Relaxed surfaces of UB6O12 (R-3)

Miller indices refer to the conventional cell with roughly a = 11.2 Å, c = 5.8 Å. A slab's termination, or an adsorbate's site, needn't be the most stable one. Unless it was free, the lattice is the bulk crystal's, which may come from another functional.

A (21-31) slab (24 B, 48 O and 4 U atoms), relaxed in r2SCAN+rVV10 with the first 32 atoms held:
76
Lattice="6.7673 0 0 0.8489 10.1121 0 0 0 29.8052" pbc="T T F"
O 5.669 0.265 12.359
O 7.147 8.102 12.437
O 2.781 3.612 12.647
O 0.962 5.832 12.645
B 4.365 0.363 12.759
O 4.427 6.617 12.873
U 0.849 3.884 13.347
O 4.038 1.151 13.82
B 4.1 7.406 13.934
O 0.736 1.937 14.048
O 5.684 4.156 14.046
O 2.796 7.503 14.334
O 2.166 9.778 14.256
O 5.099 8.031 14.63
B 1.294 0.923 14.779
B 2.034 8.531 14.8
B 4.632 1.399 15.026
B 4.741 3.903 15.005
O 1.677 4.403 15.175
O 4.609 2.656 15.549
O 3.979 4.931 15.471
O 5.19 0.385 15.757
O 1.091 8.278 15.759
B 2.675 5.028 15.871
O 1.889 1.171 15.985
U 5.926 8.55 16.459
O 2.348 5.817 16.932
B 1.561 1.959 17.046
O 5.814 6.602 17.16
O 3.994 8.822 17.159
O 0.257 2.056 17.446
O 6.395 4.332 17.368
B 6.343 8.867 8.518
O 7.207 9.963 8.502
O 5.025 9.121 8.552
O 6.786 7.59 8.728
O 2.368 7.912 8.776
B 1.242 7.426 9.322
O 2.232 0.66 9.455
B 6.588 0.428 9.7
O 6.175 1.662 9.998
U 3.555 9.136 10.038
O 1.296 6.824 10.574
O 4.246 7.334 10.663
O 1.152 9.611 10.714
B 5.831 2.564 10.957
O 4.076 5.021 11.172
O 4.515 2.713 11.308
O 6.805 3.331 11.533
B 4.207 6.309 11.579
B 3.8 3.802 11.738
B 0.858 6.927 11.853
B 7.203 9.341 11.869
O 4.28 9.872 11.969
O 2.495 2.562 17.836
B 6.339 3.093 17.936
B 5.918 5.507 17.952
B 2.975 8.632 18.067
B 2.568 6.125 18.226
O 6.737 9.103 18.272
O 2.26 9.721 18.497
O 2.699 7.413 18.633
B 0.944 9.87 18.848
O 5.623 2.823 19.092
O 2.53 5.1 19.142
O 5.479 5.61 19.231
O 6.519 0.66 19.807
U 3.221 3.298 19.768
B 6.105 1.894 20.105
O 3.694 1.662 20.35
B 5.533 5.008 20.483
O 4.407 4.522 21.029
O 6.756 4.844 21.078
O 6.336 2.471 21.303
O 1.75 3.313 21.253
B 0.432 3.567 21.287

A (3-1-21) slab (24 B, 48 O and 4 U atoms), relaxed in r2SCAN+rVV10:
76
Lattice="6.7673 0 0 -0.8489 10.1121 0 0 0 27.0194" pbc="T T F"
O 5.722 6.671 8.078
O 5.666 9.072 8.056
B -0.408 7.952 8.231
O 1.522 0.567 8.255
O 5.96 1.342 8.341
B 6.162 2.657 8.46
O 0.658 3.211 8.47
O 5.128 3.64 8.501
B 0.162 0.265 8.623
O 0.906 7.755 8.553
U 4.228 5.505 8.742
O 3.165 7.228 8.667
B 2.163 8.201 8.799
O 2.475 4.572 8.906
B 2.556 0.469 9.115
O 2.511 9.448 9.165
B 1.369 3.872 9.386
O 2.921 1.497 9.959
O 0.144 0.023 10.12
O 1.076 3.906 10.705
O 4.457 5.611 10.759
B 2.853 1.569 11.322
O 0.635 6.114 11.387
B 1.173 4.885 11.666
O 5.935 1.932 11.926
B 0.995 7.354 11.876
O 2.318 7.692 11.854
O 1.967 0.815 12.038
O 3.62 2.49 11.982
U 0.018 0.04 12.076
B 4.933 2.828 12.08
B 4.776 5.345 12.082
O 3.991 9.347 12.076
O 0.031 8.235 12.233
O 5.259 4.12 12.401
B 3.074 8.526 12.637
O 1.757 4.605 12.856
O 4.684 6.325 13.009
O 2.925 8.452 14.011
O 6.7 0.06 14.164
B 4.534 6.251 14.383
O 3.198 0.546 14.619
O 0.81 6.543 14.787
B 3.524 1.837 14.939
U 1.671 4.626 14.944
O 3.617 5.43 14.944
B 2.833 9.433 14.937
O 4.837 2.176 15.038
O -0.277 3.85 14.981
O 2.522 2.733 15.093
B -0.154 7.424 15.143
O 5.29 7.086 15.166
B -0.332 9.892 15.354
O 0.206 8.664 15.632
B 5.605 3.097 15.697
O 0.614 0.76 16.314
O 3.151 9.166 16.261
O 1.546 4.642 16.9
O 5.536 3.169 17.06
B 0.321 0.793 17.633
B 5.902 4.196 17.904
O 5.098 5.33 17.854
O 5.982 0.093 18.113
B 5.445 6.577 18.22
U 3.38 9.272 18.277
B 1.528 4.4 18.396
O 4.443 7.55 18.352
O 3.329 1.026 18.519
O 1.032 1.454 18.549
O -0.065 7.022 18.467
B 2.296 2.009 18.559
O 2.497 3.324 18.679
O 0.168 4.099 18.765
B 1.249 6.825 18.789
O 1.886 8.107 18.942
O 1.943 5.705 18.964

A (10-11) slab (18 B, 36 O and 3 U atoms), relaxed in r2SCAN+rVV10:
57
Lattice="6.7673 0 0 -2.5387 6.273 0 0 0 30.181" pbc="T T F"
O -1.113 3.522 8.266
O 3.955 5.691 8.468
O 3.475 2.484 8.698
B 4.819 2.552 8.832
B -0.445 4.104 9.276
O 0.871 4.405 9.369
O 1.803 0.973 9.492
O 5.45 1.687 9.671
B 2.744 1.91 9.722
U 6.72 0.093 10.097
O -1.243 4.322 10.482
B 1.428 4.612 10.63
O 2.579 5.235 10.841
O 2.942 2.4 10.999
B -0.579 3.8 11.605
O 0.726 4.138 11.729
O 0.149 0.977 11.952
B 2.991 1.942 12.275
O -1.153 2.917 12.446
O 3.536 0.717 12.564
B -0.508 1.762 12.864
O 2.554 2.742 13.302
B 0.707 6.073 13.539
O -0.603 5.724 13.747
O -0.552 1.402 14.17
O 1.715 5.477 14.239
O 4.486 4.442 14.79
B -1.326 5.413 14.858
U 2.539 3.766 15.091
B -0.364 2.119 15.323
O 0.591 3.091 15.391
O 3.363 2.055 15.942
O -1.138 6.131 16.011
O 5.681 1.808 16.434
B 4.37 1.46 16.642
O 2.524 4.79 16.879
B -1.182 5.77 17.317
O 4.081 0.543 17.617
O -0.537 4.615 17.735
B 2.086 5.59 17.906
O 0.7 0.282 18.229
O 4.351 3.394 18.452
B -1.111 3.732 18.576
O 2.135 5.133 19.182
O 2.498 2.298 19.341
B 3.65 2.921 19.551
O -0.446 3.211 19.699
U 0.896 1.166 20.084
B 2.333 5.622 20.459
O -0.373 5.846 20.51
O 5.813 0.286 20.689
O 4.206 3.127 20.812
B -1.244 3.429 20.905
B 0.258 4.98 21.349
O 1.603 5.048 21.483
O 1.122 1.842 21.713
O -0.576 4.01 21.915

A (3-1-21) slab (24 B, 48 O and 4 U atoms), relaxed in r2SCAN+rVV10:
76
Lattice="6.7673 0 0 -0.8489 10.1121 0 0 0 28.8918" pbc="T T F"
O 5.729 10.026 7.894
O 1.148 3.615 8.938
O 3.335 2.874 9.066
B 2.026 2.506 9.194
B 4.622 2.861 9.488
O 1.531 1.324 9.55
O 5.251 4.116 9.608
O 0.216 5.721 9.747
O 3.862 8.871 9.66
U 5.677 10.105 9.671
O 5.331 1.767 9.756
B 1.145 4.573 9.847
O 2.12 7.204 9.838
B 0.771 7.145 9.886
O -0.093 8.115 9.985
B 5.607 5.263 10.136
B 2.907 8.261 10.353
O 1.852 4.534 10.997
O 4.963 6.019 11.028
O 6.54 0.056 11.739
O 2.679 8.543 11.687
O 3.175 0.693 12.357
B 4.644 6.158 12.358
B 2.832 9.551 12.568
O 0.862 6.563 12.825
B 3.52 1.92 12.85
O 4.817 2.326 12.857
O 3.631 5.453 12.932
O -0.254 3.953 12.993
B -0.138 7.475 13.04
B -0.497 9.954 12.952
U 1.71 4.686 13.066
O 5.324 7.056 13.116
O 2.525 2.789 13.236
O 0.16 8.781 13.244
B 5.613 3.123 13.62
O 3.441 9.268 13.782
O 0.36 0.824 13.904
O 5.558 3.06 14.988
O 1.629 4.728 15.11
B 0.306 0.761 15.272
O 4.909 5.215 15.648
O 3.393 1.095 15.656
O -0.254 6.94 15.776
U 3.359 9.31 15.826
B 5.566 4.043 15.94
B 5.208 6.521 15.852
O 5.324 10.043 15.899
O 1.101 1.558 16.035
B 2.398 1.964 16.042
O 1.438 8.543 15.96
O 4.208 7.433 16.067
B 2.237 4.445 16.324
O 2.743 3.191 16.535
B 0.426 7.839 16.534
O 6.146 3.828 17.153
O 2.391 5.454 17.205
O 0.106 7.977 17.864
O 3.218 9.462 17.894
B 2.163 5.736 18.539
B -0.537 8.734 18.756
O 5.163 5.881 18.906
B 4.299 6.852 19.006
B 3.925 9.423 19.044
O 0.588 2.118 19.136
O 2.95 6.792 19.053
O 4.854 8.276 19.145
U 6.16 3.891 19.22
O 1.208 5.126 19.232
O 4.388 2.56 19.341
O -0.181 9.88 19.284
B 1.297 1.023 19.403
B 3.892 1.378 19.697
O 2.583 1.01 19.825
O 4.771 0.269 19.953
O 6.108 3.971 20.998

A (3-1-21) slab (36 B, 72 O and 6 U atoms), relaxed in r2SCAN+rVV10 with the first 38 atoms held:
114
Lattice="6.7673 0 0 -0.8489 10.1121 0 0 0 35.116" pbc="T T F"
O 5.45 3.104 14.87
O 1.577 4.766 14.958
B 0.336 0.758 15.382
O 4.879 5.278 15.595
O 3.401 1.106 15.779
B 5.473 4.07 15.83
B 5.206 6.561 15.915
O -0.257 6.967 15.852
O 1.447 8.58 16.02
U 3.38 9.331 16.002
O 5.312 10.082 15.984
B 2.402 1.989 16.089
O 1.098 1.582 16.152
B 2.135 4.48 16.174
O 4.207 7.443 16.225
O 2.729 3.272 16.409
B 0.505 7.792 16.622
O 6.031 3.784 17.046
O 2.159 5.446 17.133
O 0.372 7.769 17.982
O 3.267 9.431 18.07
B 2.026 5.423 18.494
O -0.199 9.944 18.707
O 5.091 5.772 18.891
B 0.396 8.735 18.942
B 0.978 1.114 19.027
O 2.281 1.521 18.964
O 3.986 3.134 19.132
U 5.918 3.884 19.114
O 1.084 4.635 19.096
B 4.092 6.654 19.201
O -0.021 1.997 19.337
O 2.788 6.248 19.264
B 3.825 9.145 19.286
O 4.419 7.937 19.521
B 3.043 2.345 19.734
O 4.697 -0.001 20.246
O 0.954 8.449 20.158
O 6.537 -0.001 7.972
O 1.15 3.687 8.813
O 3.341 2.922 8.993
B 2.025 2.582 9.136
B 4.612 2.928 9.467
O 1.516 1.432 9.571
O 5.238 4.19 9.56
U 6.524 0.08 9.749
B 1.138 4.642 9.725
O 0.215 5.794 9.673
O 5.313 1.848 9.81
O 3.848 8.971 9.779
B 0.779 7.222 9.89
O 2.128 7.274 9.895
O -0.088 8.19 9.99
B 5.611 5.332 10.089
B 2.933 8.291 10.462
O 1.866 4.576 10.864
O 4.996 6.088 11.002
O 6.615 0.12 11.816
O 2.784 8.448 11.831
B 4.637 6.165 12.33
O 3.171 0.593 12.434
O 0.82 6.531 12.728
B 2.872 9.476 12.709
B 3.502 1.863 12.797
O 4.797 2.282 12.764
O 3.623 5.42 12.847
O -0.263 3.902 12.875
U 1.694 4.661 12.921
B -0.158 7.449 13.029
B -0.441 9.95 13.03
O 2.502 2.762 13.1
O 5.305 7.03 13.138
O 0.164 8.74 13.274
B 5.572 3.112 13.506
O 3.455 9.252 13.939
O 0.448 0.788 14.015
O 2.932 2.315 21.101
O 5.843 3.963 21.177
B 3.726 10.103 21.61
O 2.367 4.475 21.842
O 0.878 0.341 22.016
O 3.994 6.185 21.978
B 2.972 3.265 22.086
B 2.689 5.766 22.087
U 0.837 8.554 22.195
O 2.793 9.313 22.241
B 6.645 1.24 22.319
O 5.676 7.795 22.268
O 5.35 0.821 22.352
B 6.426 3.739 22.407
O 1.711 6.684 22.388
O 0.209 2.51 22.682
B 4.661 7.05 22.786
O 3.532 2.983 23.3
O -0.253 4.767 23.285
O 4.302 7.127 24.114
O 0.664 8.639 24.252
B -0.402 4.924 24.654
B 3.687 7.883 25.027
O 2.619 5.025 25.126
O 0.403 5.941 25.221
B 1.752 5.993 25.226
O 4.834 1.255 25.306
O 5.451 4.244 25.337
U 3.623 3.023 25.367
O 2.316 7.421 25.443
B 1.393 8.573 25.391
O 1.864 1.671 25.545
B 5.535 0.175 25.649
O 4.06 9.025 25.556
B 1.355 0.521 25.98
O 0.039 0.181 26.123
O 1.38 9.528 26.303
O 3.61 3.104 27.144

A (3-1-21) slab (36 B, 72 O and 6 U atoms), relaxed in r2SCAN+rVV10 with the first 38 atoms held:
114
Lattice="6.7673 0 0 -0.8489 10.1121 0 0 0 33.2436" pbc="T T F"
O 2.911 8.55 13.934
O 6.655 0.1 14.021
B 4.565 6.204 14.446
O 3.189 0.613 14.659
O 0.862 6.553 14.843
O 4.82 2.302 14.915
B 2.935 9.516 14.894
B 3.516 1.895 14.979
O 3.622 5.416 15.048
O -0.243 3.915 15.083
U 1.69 4.665 15.066
O 5.327 7.029 15.216
B -0.137 7.436 15.152
B -0.404 9.927 15.238
O 2.518 2.778 15.289
O 0.191 8.718 15.473
B 5.582 3.127 15.686
O 3.492 9.23 16.11
O 0.469 0.781 16.197
O 5.45 3.104 17.046
O 1.577 4.766 17.133
B 0.336 0.758 17.558
O 4.879 5.278 17.771
O 3.401 1.106 17.955
B 5.473 4.07 18.006
O -0.257 6.967 18.028
B 5.206 6.561 18.091
O 1.447 8.58 18.195
U 3.38 9.331 18.178
O 5.312 10.082 18.16
O 1.098 1.582 18.328
B 2.402 1.989 18.264
B 2.135 4.48 18.35
O 4.207 7.443 18.401
O 2.729 3.272 18.585
B 0.505 7.792 18.798
O 6.031 3.784 19.222
O 2.159 5.446 19.309
O 5.735 9.064 7.95
O 5.748 6.661 8.076
O 1.587 0.571 8.185
B -0.364 7.938 8.188
O 6.02 1.335 8.271
B 0.224 0.255 8.533
B 6.209 2.643 8.479
O 5.175 3.628 8.513
O 0.939 7.733 8.548
O 0.699 3.191 8.587
O 3.199 7.204 8.7
U 4.274 5.49 8.782
B 2.196 8.182 8.798
O 2.527 4.549 8.967
B 2.6 0.463 9.07
O 2.544 9.435 9.135
B 1.445 3.835 9.483
O 2.954 1.484 9.928
O -0.646 10.089 10.023
O 1.219 3.843 10.817
O 4.501 5.574 10.807
B 2.88 1.525 11.295
O 0.673 6.038 11.461
O 5.952 1.909 11.754
B 1.24 4.832 11.766
O 2.315 7.681 11.822
B 1 7.316 11.872
U 0.026 0.007 11.968
O 1.995 0.752 11.988
O 3.638 2.437 11.982
B 4.955 2.777 12.037
O 3.989 9.339 11.959
B 4.807 5.281 12.128
O 0.009 8.183 12.18
O 5.285 4.052 12.432
B 3.061 8.56 12.569
O 1.785 4.576 12.986
O 4.694 6.243 13.076
O 0.376 7.753 20.168
O 3.284 9.421 20.257
B 2.008 5.437 20.674
O -0.216 9.945 20.812
O 5.061 5.813 21.064
B 0.263 8.715 21.115
B 0.963 1.108 21.207
O 2.28 1.447 21.262
O 3.924 3.132 21.256
U 5.892 3.878 21.276
O 1.081 4.658 21.285
O 2.755 6.316 21.421
B 4.07 6.68 21.372
O -0.034 1.975 21.49
B 3.829 9.165 21.477
O 4.397 7.959 21.783
B 3.038 2.359 21.949
O 4.699 0.041 22.426
O 0.568 8.422 22.437
O 5.715 3.908 23.22
O 2.965 2.4 23.315
B 4.474 0.049 23.76
O 2.525 4.561 24.108
B 3.318 3.421 24.174
O 2.543 9.447 24.276
B 2.873 5.815 24.446
O 1.871 6.792 24.543
U 0.795 8.506 24.461
O 0.743 0.256 24.731
O 5.219 0.693 24.657
B 5.695 3.629 24.711
O 4.13 6.263 24.695
B 6.477 1.242 24.764
O -0.101 2.549 24.973
O 4.332 3.314 25.059
B 5.434 6.058 25.056
O 6.089 7.335 25.168
O 6.102 4.932 25.294
